Relaxed surfaces of LuTi2N2 (Immm)

Miller indices refer to the conventional cell with roughly a = 3.2 Å, b = 4.1 Å, c = 9.9 Å. A slab's termination, or an adsorbate's site, needn't be the most stable one. Unless it was free, the lattice is the bulk crystal's, which may come from another functional.

A (103) slab (6 Lu, 12 N and 12 Ti atoms), relaxed in PBEsol:
30
Lattice="4.0936 0 0 -2.0468 6.8659 0 0 0 27.042" pbc="T T F"
N 0 0.161 7.794
Ti 0 2.146 7.834
N 2.047 2.349 7.773
Lu 2.047 4.712 7.814
Ti 2.047 0.339 8.046
Ti 0 0.075 9.921
N 2.047 0.197 10.103
Lu 2.047 2.509 10.113
N 2.047 4.835 10.079
Ti 0 5.005 10.238
Ti 2.047 4.721 12.166
N 0 4.88 12.335
Lu 2.047 0.329 12.384
N 2.047 2.656 12.415
Ti 0 2.826 12.567
Ti 2.047 2.539 14.474
N 0 2.709 14.627
N 2.047 0.485 14.707
Lu 0 5.035 14.658
Ti 0 0.644 14.876
Ti 2.047 0.36 16.804
Lu 0 2.856 16.929
N 0 5.168 16.939
N 0 0.53 16.963
Ti 2.047 5.29 17.121
Ti 0 5.026 18.996
Lu 0 0.653 19.228
Ti 2.047 3.219 19.208
N 2.047 5.204 19.248
N 0 3.016 19.269

A (001) slab (6 Lu, 12 N and 12 Ti atoms), relaxed in PBEsol:
30
Lattice="4.0936 0 0 0 6.3121 0 0 0 30.1586" pbc="T T F"
Lu 0 0 7.767
N 0 1.538 9.311
N 0 4.774 9.31
Ti 2.047 1.49 9.597
Ti 2.047 4.822 9.597
Ti 0 3.156 10.517
Ti 0 0 10.754
N 2.047 3.156 10.793
N 2.047 0 10.973
Lu 2.047 1.587 12.598
Lu 2.047 4.725 12.601
N 2.047 0 14.288
N 2.047 3.156 14.292
Ti 0 3.158 14.526
Ti 0 6.31 14.518
Ti 2.047 1.576 15.633
Ti 2.047 4.737 15.64
N 0 1.578 15.867
N 0 4.734 15.87
Lu 0 0.009 17.558
Lu 0 3.147 17.56
N 0 4.734 19.185
N 0 1.578 19.366
Ti 2.047 4.734 19.405
Ti 2.047 1.578 19.641
Ti 0 3.244 20.562
Ti 0 6.224 20.562
N 2.047 3.196 20.848
N 2.047 6.272 20.848
Lu 2.047 4.734 22.392

A (105) slab (14 Lu, 28 N and 28 Ti atoms), relaxed in PBEsol:
70
Lattice="4.0936 0 0 0 18.6531 0 0 0 27.0196" pbc="T T F"
Lu 0 0.203 7.676
N 0 2.314 8.212
N 2.047 11.709 8.227
Ti 2.047 2.413 8.51
Ti 0 11.829 8.452
Ti 0 4.218 8.732
N 2.047 4.421 8.719
Ti 2.047 13.599 8.733
N 0 13.763 8.713
Lu 2.047 6.663 9.309
Lu 0 15.961 9.324
N 0 18.232 9.812
N 2.047 8.886 9.917
Ti 2.047 10.91 10.088
Ti 2.047 18.378 10.057
Ti 0 8.972 10.164
Ti 0 1.679 10.262
N 0 11.011 10.333
N 2.047 1.757 10.451
Lu 2.047 3.986 11.033
Lu 0 13.3 11.023
N 2.047 6.223 11.538
N 0 15.55 11.546
Ti 0 6.35 11.731
Ti 2.047 15.683 11.74
Ti 0 17.622 11.838
Ti 2.047 8.261 11.911
N 0 8.415 12.096
N 2.047 17.732 12.054
Lu 2.047 1.31 12.682
Lu 0 10.645 12.688
N 2.047 3.565 13.294
N 0 12.878 13.283
Ti 0 3.663 13.475
Ti 2.047 5.627 13.545
Ti 2.047 12.995 13.487
Ti 0 14.947 13.533
N 0 5.725 13.726
N 2.047 15.065 13.736
Lu 0 7.979 14.338
Lu 2.047 17.298 14.332
N 2.047 0.875 14.924
N 0 10.21 14.965
Ti 0 1.029 15.108
Ti 2.047 10.321 15.181
Ti 2.047 2.939 15.288
Ti 0 12.259 15.28
N 0 3.066 15.482
N 2.047 12.393 15.474
Lu 0 5.304 15.986
Lu 2.047 14.643 15.997
N 0 7.532 16.568
N 2.047 16.931 16.686
Ti 2.047 7.611 16.757
Ti 2.047 0.317 16.856
Ti 0 17.032 16.931
Ti 0 9.565 16.962
N 0 0.403 17.102
N 2.047 9.71 17.208
Lu 0 2.626 17.711
Lu 2.047 11.981 17.696
N 0 4.868 18.301
Ti 2.047 5.072 18.287
N 2.047 14.18 18.307
Ti 0 14.344 18.287
Ti 0 6.877 18.51
Ti 2.047 16.114 18.567
N 2.047 6.975 18.808
N 0 16.233 18.792
Lu 2.047 9.086 19.344

A (011) slab (4 Lu, 8 N and 8 Ti atoms), relaxed in PBEsol:
20
Lattice="3.1561 0 0 1.578 5.3776 0 0 0 28.9146" pbc="T T F"
Ti 3.156 4.34 7.737
N 1.578 3.154 8.056
Lu 3.156 1.595 8.78
N 3.156 5.355 9.412
Ti 1.578 4.107 9.975
Ti 1.578 0.557 11.395
N 1.578 4.693 11.927
Lu 3.156 3.12 12.575
N 1.578 1.546 13.209
Ti 3.156 0.305 13.72
Ti 1.578 2.108 15.195
N 3.156 0.867 15.705
Lu 3.156 4.671 16.34
N 1.578 3.098 16.987
Ti 3.156 1.856 17.519
Ti 1.578 3.684 18.94
N 3.156 2.435 19.503
Lu 1.578 0.818 20.134
N 1.578 4.637 20.858
Ti 3.156 3.451 21.178
